Relaxed structures from a DFT study of these cases:
- tris(dimethylamino)(methyl)silane adsorbed on bare TiN(100)
- the reaction SiMe(NMe2)3 → SiMe(NMe2)2* + NMe2* (SiMe(NMe2)3 = tris(dimethylamino)(methyl)silane) on bare TiN(100)
- the reaction SiMe(NMe2)3 → C7H20N3Si* + H* (by C-H scission, with the H going to the surface's N; SiMe(NMe2)3 = tris(dimethylamino)(methyl)silane) on bare TiN(100)
- the reaction SiMe(NMe2)3 → C7H20N3Si* + H* (by C-H scission, on the surface's metal atoms; SiMe(NMe2)3 = tris(dimethylamino)(methyl)silane) on bare TiN(100)

They can include metastable forms and reference structures, such as a clean host or a free molecule. Learned potentials proposed many of the starting structures, and made any amorphous part.

A slab (C7H21N55SiTi52), relaxed in r2SCAN+rVV10 with the first 52 atoms held:
136
Lattice="10.77 0 0 0 10.77 0 0 0 27.5" pbc="T T F"
N 0 0 6
Ti 2.071 0.414 6
N 4.142 0.828 6
Ti 6.214 1.243 6
N 8.285 1.657 6
Ti 10.356 2.071 6
N 1.657 2.485 6
Ti 3.728 2.9 6
N 5.799 3.314 6
Ti 7.87 3.728 6
N 9.942 4.142 6
Ti 1.243 4.557 6
N 3.314 4.971 6
Ti 5.385 5.385 6
N 7.456 5.799 6
Ti 9.527 6.214 6
N 0.828 6.628 6
Ti 2.9 7.042 6
N 4.971 7.456 6
Ti 7.042 7.87 6
N 9.113 8.285 6
Ti 0.414 8.699 6
N 2.485 9.113 6
Ti 4.557 9.527 6
N 6.628 9.942 6
Ti 8.699 10.356 6
Ti 0 0 8.112
N 2.071 0.414 8.112
Ti 4.142 0.828 8.112
N 6.214 1.243 8.112
Ti 8.285 1.657 8.112
N 10.356 2.071 8.112
Ti 1.657 2.485 8.112
N 3.728 2.9 8.112
Ti 5.799 3.314 8.112
N 7.87 3.728 8.112
Ti 9.942 4.142 8.112
N 1.243 4.557 8.112
Ti 3.314 4.971 8.112
N 5.385 5.385 8.112
Ti 7.456 5.799 8.112
N 9.527 6.214 8.112
Ti 0.828 6.628 8.112
N 2.9 7.042 8.112
Ti 4.971 7.456 8.112
N 7.042 7.87 8.112
Ti 9.113 8.285 8.112
N 0.414 8.699 8.112
Ti 2.485 9.113 8.112
N 4.557 9.527 8.112
Ti 6.628 9.942 8.112
N 8.699 10.356 8.112
N -0.001 0.005 10.233
Ti 2.073 0.417 10.216
N 4.141 0.83 10.234
Ti 6.208 1.25 10.217
N 8.282 1.66 10.234
Ti 10.35 2.097 10.223
N 1.654 2.488 10.238
Ti 3.724 2.9 10.218
N 5.805 3.316 10.23
Ti 7.894 3.758 10.237
Ti 1.208 4.553 10.232
N 3.315 4.97 10.236
Ti 5.413 5.385 10.239
Ti 9.522 6.195 10.249
N 0.828 6.623 10.237
Ti 2.899 7.039 10.226
N 4.976 7.456 10.239
Ti 7.06 7.85 10.246
N 9.116 8.277 10.229
Ti 0.406 8.687 10.23
N 2.485 9.114 10.236
Ti 4.56 9.531 10.214
N 6.628 9.939 10.235
Ti 8.698 10.345 10.23
N 9.939 4.145 10.267
N 7.461 5.801 10.263
Ti 0.014 0.021 12.221
Ti 4.139 0.829 12.229
Ti 8.272 1.625 12.221
Ti 1.675 2.487 12.233
Ti 5.787 3.288 12.225
Ti 3.337 4.959 12.224
Ti 0.939 6.636 12.221
Ti 4.948 7.471 12.232
Ti 9.094 8.394 12.229
Ti 2.488 9.133 12.228
Ti 6.605 9.953 12.226
N 7.859 3.707 12.335
Ti 7.358 5.77 12.349
N 2.075 0.415 12.388
N 6.207 1.24 12.392
N 10.364 2.052 12.381
N 3.724 2.894 12.393
Ti 9.938 4.026 12.447
N 1.253 4.56 12.375
N 5.365 5.38 12.387
N 9.523 6.234 12.444
N 2.908 7.047 12.408
N 7.032 7.879 12.391
N 0.421 8.698 12.384
N 4.553 9.535 12.39
N 8.693 10.369 12.406
H 9.715 6.322 13.464
H 8.347 8.144 14.466
H 5.617 4.203 14.626
H 7.204 3.379 14.686
C 9.824 4.017 14.706
H 9.989 8.822 14.657
N 7.276 5.501 14.808
H 9.418 3.023 14.93
H 5.388 6.414 14.973
H 0.094 4.001 15.056
C 6.614 4.202 15.086
C 9.226 8.182 15.121
H 6.734 7.527 15.217
N 9.769 6.859 15.335
H 0.997 7.526 15.347
C 6.388 6.516 15.411
Si 8.926 5.341 15.563
C 0.314 6.927 15.965
H 8.905 8.693 16.043
H 0.739 5.928 16.075
H 6.472 4.051 16.164
H 6.29 6.371 16.495
H 0.272 7.389 16.962
H 9.021 3.046 17.205
N 8.757 5.119 17.27
H 8.526 7.164 17.674
C 8.778 3.829 17.923
C 8.511 6.205 18.193
H 7.811 3.586 18.387
H 9.536 3.804 18.719
H 7.536 6.11 18.695
H 9.278 6.237 18.981

A slab (C7H21N55SiTi52), relaxed in r2SCAN+rVV10 with the first 52 atoms held:
136
Lattice="10.77 0 0 0 10.77 0 0 0 27.5" pbc="T T F"
N 0 0 6
Ti 2.071 0.414 6
N 4.142 0.828 6
Ti 6.214 1.243 6
N 8.285 1.657 6
Ti 10.356 2.071 6
N 1.657 2.485 6
Ti 3.728 2.9 6
N 5.799 3.314 6
Ti 7.87 3.728 6
N 9.942 4.142 6
Ti 1.243 4.557 6
N 3.314 4.971 6
Ti 5.385 5.385 6
N 7.456 5.799 6
Ti 9.527 6.214 6
N 0.828 6.628 6
Ti 2.9 7.042 6
N 4.971 7.456 6
Ti 7.042 7.87 6
N 9.113 8.285 6
Ti 0.414 8.699 6
N 2.485 9.113 6
Ti 4.557 9.527 6
N 6.628 9.942 6
Ti 8.699 10.356 6
Ti 0 0 8.112
N 2.071 0.414 8.112
Ti 4.142 0.828 8.112
N 6.214 1.243 8.112
Ti 8.285 1.657 8.112
N 10.356 2.071 8.112
Ti 1.657 2.485 8.112
N 3.728 2.9 8.112
Ti 5.799 3.314 8.112
N 7.87 3.728 8.112
Ti 9.942 4.142 8.112
N 1.243 4.557 8.112
Ti 3.314 4.971 8.112
N 5.385 5.385 8.112
Ti 7.456 5.799 8.112
N 9.527 6.214 8.112
Ti 0.828 6.628 8.112
N 2.9 7.042 8.112
Ti 4.971 7.456 8.112
N 7.042 7.87 8.112
Ti 9.113 8.285 8.112
N 0.414 8.699 8.112
Ti 2.485 9.113 8.112
N 4.557 9.527 8.112
Ti 6.628 9.942 8.112
N 8.699 10.356 8.112
N 0.005 0.001 10.242
Ti 2.099 0.406 10.232
Ti 6.183 1.237 10.231
N 8.284 1.658 10.241
Ti 10.379 2.08 10.241
Ti 3.714 2.885 10.229
N 5.798 3.313 10.235
Ti 7.881 3.727 10.23
N 9.952 4.142 10.235
Ti 5.364 5.38 10.235
N 7.454 5.8 10.238
Ti 9.536 6.206 10.228
N 0.833 6.624 10.241
Ti 2.897 7.054 10.232
N 4.966 7.461 10.242
Ti 7.034 7.874 10.224
N 9.118 8.286 10.24
Ti 0.446 8.703 10.226
N 2.486 9.111 10.235
Ti 4.522 9.542 10.232
N 6.618 9.942 10.245
Ti 8.696 10.361 10.222
N 4.139 0.832 10.259
N 1.662 2.479 10.255
Ti 1.265 4.547 10.257
N 3.314 4.97 10.261
Ti 8.285 1.656 12.228
Ti 5.809 3.322 12.221
Ti 9.953 4.146 12.25
Ti 7.462 5.803 12.225
Ti 0.831 6.636 12.235
Ti 4.971 7.457 12.23
Ti 9.106 8.286 12.227
Ti 6.623 9.947 12.238
Ti 10.763 10.759 12.23
N 2.053 0.39 12.302
Ti 1.674 2.473 12.34
N 3.748 2.928 12.295
N 2.903 7.035 12.344
Ti 4.126 0.832 12.448
N 6.215 1.248 12.397
N 10.357 2.057 12.378
N 7.874 3.73 12.397
N 1.243 4.556 12.404
Ti 3.305 4.955 12.353
N 5.397 5.391 12.363
N 9.526 6.222 12.385
N 7.04 7.872 12.391
N 0.396 8.692 12.359
Ti 2.482 9.104 12.435
N 4.564 9.531 12.383
N 8.694 10.354 12.39
H 2.437 9.047 14.209
H 10.418 3.22 14.354
C 3.571 1.381 14.529
N 2.204 2.08 14.608
H 1.378 0.15 14.708
H 9.956 4.932 14.683
N 3.328 4.818 14.829
H 5.307 5.546 14.817
H 4.343 2.061 14.9
H 5.195 3.79 14.919
H 3.442 6.941 14.868
H 1.815 6.308 15.001
H 0.216 1.454 15.097
C 10.275 3.974 15.133
H 3.542 0.531 15.222
C 1.246 1.115 15.206
C 4.743 4.725 15.257
C 2.847 6.14 15.306
Si 2.289 3.541 15.597
H 9.438 3.625 15.754
N 0.701 4.119 15.928
H 1.451 0.949 16.272
H 4.842 4.777 16.347
H 2.908 6.225 16.4
H 0.152 5.977 16.789
C 0.44 4.959 17.085
H 3.95 2.538 17.151
C 3.048 3.141 17.262
H 10.389 4.541 17.682
H 1.314 5.035 17.73
H 3.316 4.027 17.841
H 2.333 2.568 17.855
